Relaxed structures: P3121 BeF2(10-11) on P42/mnm CoF2(100)

2 cells of BeF2(10-11) on 4 of CoF2(100), with [1-210] along [010]; the film is strained by +0.4% and −1.8% in the plane and +0.3% along its normal. The learned potential PET-MAD placed the film on the substrate, for up to three pairs of terminations. DFT then relaxed up to 6 Å on each side of the interface, with the rest of the substrate held and the rest of the film rigid, and the same atoms of each slab alone.

The interface (36 Be, 32 Co and 136 F atoms), relaxed in r2SCAN+rVV10:
204
Lattice="0 4.6316 0 -12.7155 0 0 0 0 50.4" pbc="T T F"
F -9.539 1.695 6.569
F -6.36 1.695 6.569
F -3.182 1.695 6.569
F -0.003 1.695 6.569
Co -11.128 2.273 7.524
Co -7.949 2.273 7.524
Co -4.77 2.273 7.524
Co -1.591 2.273 7.524
F -9.537 3.332 8.401
F -6.358 3.332 8.401
F -3.179 3.332 8.401
F 0 3.332 8.401
F -11.127 0.962 9.021
F -7.948 0.962 9.021
F -4.769 0.962 9.021
F -1.59 0.962 9.021
Co -9.537 0.003 9.901
Co -6.358 0.003 9.901
Co -3.179 0.003 9.901
Co -0.001 0.003 9.901
F -11.127 3.704 10.8
F -7.948 3.704 10.8
F -4.77 3.704 10.8
F -1.591 3.704 10.8
F -9.536 1.393 11.337
F -6.358 1.393 11.337
F -3.179 1.393 11.337
F 0 1.393 11.337
Co -11.126 2.316 12.242
Co -7.947 2.316 12.242
Co -4.768 2.316 12.242
Co -1.589 2.316 12.242
F -9.537 3.226 13.153
F -6.358 3.226 13.153
F -3.179 3.226 13.153
F 0 3.226 13.153
F -11.126 0.91 13.648
F -7.947 0.91 13.648
F -4.768 0.91 13.648
F -1.589 0.91 13.648
Co -9.537 0 14.558
Co -6.358 0 14.558
Co -3.179 0 14.558
Co 0 0 14.558
F -11.126 3.721 15.468
F -7.947 3.721 15.468
F -4.768 3.721 15.468
F -1.589 3.721 15.468
F -9.537 1.405 15.964
F -6.358 1.405 15.964
F -3.179 1.405 15.964
F 0 1.405 15.964
Co -11.126 2.316 16.874
Co -7.947 2.316 16.874
Co -4.768 2.316 16.874
Co -1.589 2.316 16.874
F -9.537 3.226 17.784
F -6.358 3.226 17.784
F -3.179 3.226 17.784
F 0 3.226 17.784
F -11.126 0.91 18.28
F -7.947 0.91 18.28
F -4.768 0.91 18.28
F -1.589 0.91 18.28
Co -9.537 0 19.19
Co -6.358 0 19.19
Co -3.179 0 19.19
Co 0 0 19.19
F -11.124 3.723 20.104
F -7.955 3.689 20.081
F -4.766 3.708 20.075
F -1.587 3.693 20.084
F -12.688 1.39 20.648
F -9.541 1.41 20.633
F -3.181 1.376 20.621
F -6.373 1.337 20.668
Co -7.975 2.299 21.54
Co -4.766 2.327 21.484
Co -1.576 2.285 21.517
Co -11.105 2.393 21.581
F -6.383 3.256 22.303
F -3.157 3.206 22.395
F -0.051 3.277 22.418
F -9.475 3.319 22.474
F -1.651 0.816 22.939
F -11.026 1.032 22.975
F -4.746 1.06 23.002
F -7.924 0.958 23.109
Co -6.304 0.001 23.724
Co -12.641 0.084 23.83
Co -3.228 4.6 23.825
Co -9.514 0.005 24.032
F -4.822 3.707 24.503
F -11.178 3.745 24.564
F -7.533 3.601 24.953
F -0.398 1.456 25.107
F -2.262 3.953 25.437
F -9.188 1.103 25.647
Be -6.928 3.414 26.415
F -3.996 0.702 26.551
Be -0.303 1.435 26.635
F -5.69 2.496 26.597
F -10.376 3.014 26.756
Be -2.683 4.527 26.826
F -6.492 0.19 26.881
Be -9.294 1.942 26.927
F -11.821 0.516 27.022
Be -5.315 1.144 27.234
F -0.131 2.873 27.151
F -1.591 0.879 27.287
F -8.016 2.778 27.262
Be -11.562 3.68 27.442
F -2.959 3.552 28.002
F -9.502 1.098 28.209
F -5.101 1.176 28.767
F -11.257 3.572 28.945
Be -2.78 3.561 29.558
Be -9.187 1.262 29.715
F -6.452 3.029 29.734
F -0.076 0.714 29.751
F -7.931 0.411 30.03
Be -5.278 2.071 30.026
F -1.57 2.692 29.959
F -2.548 0.366 30.098
F -8.911 2.72 30.133
Be -11.585 4.467 30.133
F -4.029 2.958 30.238
F -10.399 0.746 30.515
Be -1.323 1.256 30.463
Be -7.678 3.588 30.473
F -5.546 1.234 31.312
F -11.904 3.549 31.312
F -1.046 1.225 31.997
F -7.404 3.54 31.997
Be -5.261 1.266 32.835
Be -11.618 3.582 32.835
F -8.885 0.703 32.884
F -2.527 3.019 32.884
F -4.026 0.385 33.14
F -10.383 2.701 33.14
Be -1.325 2.11 33.229
Be -7.683 4.426 33.229
F -11.351 0.388 33.321
F -4.994 2.704 33.321
F -6.484 0.703 33.575
Be -10.112 1.262 33.626
F -0.126 3.019 33.575
Be -3.754 3.577 33.626
F -1.61 1.234 34.466
F -7.968 3.549 34.466
F -9.826 1.225 35.15
F -3.468 3.54 35.15
F -4.949 0.703 36.038
Be -1.324 1.266 35.988
F -11.306 3.019 36.038
Be -7.682 3.582 35.988
F -0.089 0.385 36.294
F -6.447 2.701 36.294
Be -10.105 2.11 36.382
Be -3.747 4.426 36.382
F -7.415 0.388 36.474
F -1.058 2.704 36.474
F -2.548 0.703 36.728
F -8.906 3.019 36.728
Be -6.176 1.262 36.779
Be -12.534 3.577 36.779
F -10.389 1.234 37.619
F -4.031 3.549 37.619
F -5.889 1.225 38.303
F -12.247 3.54 38.303
F -0.982 0.741 39.106
Be -10.076 1.257 39.132
F -7.34 3.057 39.106
Be -3.718 3.573 39.132
F -8.856 0.37 39.411
F -2.499 2.686 39.411
Be -6.188 2.129 39.514
Be -12.545 4.445 39.514
F -3.434 0.366 39.645
F -9.792 2.682 39.645
F -11.311 0.695 39.908
Be -2.187 1.262 39.921
F -4.953 3.011 39.908
Be -8.545 3.578 39.921
F -6.552 1.299 40.758
F -0.194 3.615 40.758
F -1.809 1.225 41.398
F -8.167 3.54 41.398
F -4.905 0.312 42.32
F -9.613 0.706 42.286
Be -6.198 1.198 42.262
F -11.263 2.628 42.32
F -3.256 3.022 42.286
Be -12.555 3.513 42.262
Be -10.96 1.199 42.516
Be -4.602 3.515 42.516
F -12.098 0.278 42.795
Be -2.143 1.938 42.783
F -5.74 2.594 42.795
Be -8.501 4.253 42.783
F -7.27 0.554 43.088
F -0.913 2.87 43.088
F -2.599 1.057 43.817
F -8.957 3.373 43.817

The strained slab of P3121 BeF2(10-11) alone (36 Be and 72 F atoms), relaxed in r2SCAN+rVV10:
108
Lattice="0 4.6316 0 -12.7155 0 0 0 0 32" pbc="T T F"
F -8.776 1.287 6.932
F -1.646 0.308 7.228
F -4.01 0.871 7.891
F -0.212 2.637 7.93
F -10.481 3.008 7.871
Be -9.245 2.068 8.039
Be -0.651 1.188 8.117
F -5.59 2.828 8.232
F -12.106 0.344 8.335
F -6.488 0.515 8.293
Be -6.803 3.705 8.296
Be -2.674 0.303 8.411
F -8.117 3.177 8.541
Be -11.75 3.476 8.546
Be -5.239 1.364 8.637
F -1.786 1.282 9.232
F -9.433 1.262 9.393
F -2.957 3.75 9.386
F -4.99 1.216 10.146
F -11.615 3.341 10.11
Be -9.22 1.214 10.896
F -6.537 2.948 11.015
Be -2.818 3.65 10.961
F -0.153 0.671 11.079
F -7.978 0.322 11.251
Be -11.698 4.323 11.314
Be -5.286 2.104 11.385
F -1.629 2.757 11.379
F -10.441 0.56 11.55
F -8.973 2.622 11.522
F -2.633 0.424 11.569
F -4.112 3.069 11.586
Be -1.36 1.288 11.803
Be -7.757 3.529 11.801
F -5.538 1.237 12.63
F -11.896 3.553 12.63
F -1.039 1.228 13.315
F -7.396 3.544 13.315
F -8.877 0.706 14.203
Be -5.253 1.269 14.153
F -2.519 3.022 14.203
Be -11.611 3.585 14.153
F -4.018 0.388 14.459
Be -1.318 2.113 14.547
F -10.375 2.704 14.459
Be -7.676 4.429 14.547
F -11.344 0.392 14.639
F -4.986 2.707 14.639
F -6.476 0.706 14.893
Be -10.104 1.265 14.944
F -0.119 3.022 14.893
Be -3.747 3.581 14.944
F -1.602 1.237 15.784
F -7.96 3.553 15.784
F -9.818 1.228 16.468
F -3.46 3.544 16.468
Be -1.317 1.269 17.306
Be -7.674 3.585 17.306
F -4.941 0.706 17.356
F -11.299 3.022 17.356
F -0.082 0.388 17.612
F -6.439 2.704 17.612
Be -10.097 2.113 17.701
Be -3.739 4.429 17.701
F -7.407 0.392 17.792
F -1.05 2.707 17.792
F -2.54 0.706 18.047
F -8.898 3.022 18.047
Be -6.168 1.265 18.097
Be -12.526 3.581 18.097
F -10.381 1.237 18.937
F -4.024 3.553 18.937
F -5.882 1.228 19.621
F -12.239 3.544 19.621
F -0.974 0.744 20.424
F -7.332 3.06 20.424
Be -10.068 1.26 20.45
Be -3.71 3.576 20.45
F -8.849 0.373 20.729
F -2.491 2.689 20.729
Be -6.18 2.133 20.833
Be -12.538 4.448 20.833
F -3.427 0.369 20.963
F -9.785 2.685 20.963
F -11.303 0.699 21.226
Be -2.18 1.265 21.239
F -4.946 3.014 21.226
Be -8.537 3.581 21.239
F -6.544 1.302 22.076
F -0.186 3.618 22.076
F -1.801 1.228 22.716
F -8.159 3.544 22.716
F -4.898 0.315 23.639
F -9.606 0.709 23.604
Be -6.19 1.201 23.581
F -11.255 2.631 23.639
F -3.248 3.025 23.604
Be -12.548 3.517 23.581
Be -10.952 1.202 23.834
Be -4.594 3.518 23.834
F -12.09 0.281 24.113
Be -2.136 1.941 24.101
F -5.733 2.597 24.113
Be -8.493 4.257 24.101
F -7.263 0.557 24.406
F -0.905 2.873 24.406
F -2.591 1.06 25.135
F -8.949 3.376 25.135
